Relaxed point defects in CuPtBe4 (F-43m)

Each is one defect in a periodic cell, named by the atoms that it adds and removes. Nearby atoms may have rearranged, and its site needn't be the most stable one. Unless it was free, the lattice is the bulk crystal's, which may come from another functional.

One interstitial H atom (Be32Cu8HPt8), relaxed in r2SCAN with the lattice free:
49
Lattice="6.0988 0 -6.0988 -6.0988 -6.0988 0 0 6.0988 -6.0988" pbc="T T T"
Cu 3.063 3.059 -12.182
Cu 6.079 6.075 -12.182
Pt 1.522 1.517 -10.695
Pt 4.571 4.567 -10.674
Be 0.764 -0.772 -9.914
Be -0.767 0.759 -9.914
Be 3.811 2.275 -9.914
Be 2.28 3.806 -9.914
Cu 6.079 3.059 -9.166
Cu 3.063 6.075 -9.166
Cu 3.039 0.001 -9.141
Cu 0.005 3.034 -9.141
Be -0.767 -0.772 -8.382
Be 0.764 0.759 -8.383
Be 2.28 2.276 -8.383
Be 3.811 3.806 -8.382
Pt 1.522 -1.553 -7.624
Pt -1.549 1.517 -7.624
Pt 4.592 1.517 -7.624
Pt 1.522 4.588 -7.624
Be -0.782 -2.278 -6.861
Be -2.273 -0.786 -6.861
Be 3.811 -0.772 -6.866
Be 2.28 0.759 -6.866
Be 0.764 2.276 -6.866
Be -0.767 3.806 -6.866
Be 0.705 -3.765 -6.808
Be -3.76 0.701 -6.808
Cu 0.005 0.001 -6.108
Cu 3.039 3.034 -6.108
Be -0.782 -3.818 -5.321
Be 0.759 -2.278 -5.321
Be -3.814 -0.786 -5.321
Be 2.28 -0.772 -5.335
Be -2.273 0.754 -5.321
Be 3.811 0.759 -5.335
Be -0.767 2.275 -5.335
Be 0.764 3.806 -5.335
Pt -1.528 -1.532 -4.575
Pt 1.522 1.517 -4.554
Be -2.273 -3.818 -3.829
Be -3.814 -2.278 -3.829
Be 0.759 -0.786 -3.829
Be -0.782 0.754 -3.829
Be -3.76 -3.765 -2.342
Be -2.273 -2.278 -2.289
Be -0.782 -0.786 -2.289
Be 0.705 0.701 -2.342
H -4.577 -4.581 -1.526
